Relaxed crystal structures

Ho2Pt9Ge3 (C2/c), relaxed in r2SCAN:
{"group": "C2/c", "cell": {"a": 13.382, "b": 7.764, "c": 10.052, "beta": 116.61}, "sites": [["Ho", "8f", 0.1683, 0.085, 0.2516], ["Pt", "4e", 0, 0.365, 0.25], ["Pt", "8f", 0.06, 0.0834, 0.9259], ["Pt", "8f", 0.1059, 0.3059, 0.7427], ["Pt", "8f", 0.1153, 0.4116, 0.0812], ["Pt", "8f", 0.2228, 0.4187, 0.4208], ["Ge", "4c", 0.25, 0.25, 0], ["Ge", "8f", 0.0899, 0.2293, 0.4976]]}

HoPt2Si (Pnma), relaxed in r2SCAN:
{"group": "Pnma", "cell": {"a": 7.27, "b": 6.912, "c": 5.485}, "sites": [["Ho", "4c", 0.0267, 0.25, 0.1373], ["Pt", "8d", 0.1811, 0.0505, 0.591], ["Si", "4c", 0.3793, 0.25, 0.8627]]}

HoPtBi (F-43m), relaxed in r2SCAN:
{"group": "F-43m", "cell": {"a": 6.671}, "sites": [["Ho", "4a", 0, 0, 0], ["Pt", "4c", 0.25, 0.25, 0.25], ["Bi", "4b", 0.5, 0.5, 0.5]]}

HoPtSn (P-62m), relaxed in r2SCAN:
{"group": "P-62m", "cell": {"a": 7.459, "c": 3.987}, "sites": [["Ho", "3f", 0.4047, 0, 0], ["Pt", "1a", 0, 0, 0], ["Pt", "2d", "1/3", "2/3", 0.5], ["Sn", "3g", 0.7403, 0, 0.5]]}

HoPtGa (Pnma), relaxed in r2SCAN:
{"group": "Pnma", "cell": {"a": 6.854, "b": 4.402, "c": 7.605}, "sites": [["Ho", "4c", 0.014, 0.25, 0.1995], ["Pt", "4c", 0.2769, 0.25, 0.9033], ["Ga", "4c", 0.1739, 0.25, 0.5763]]}
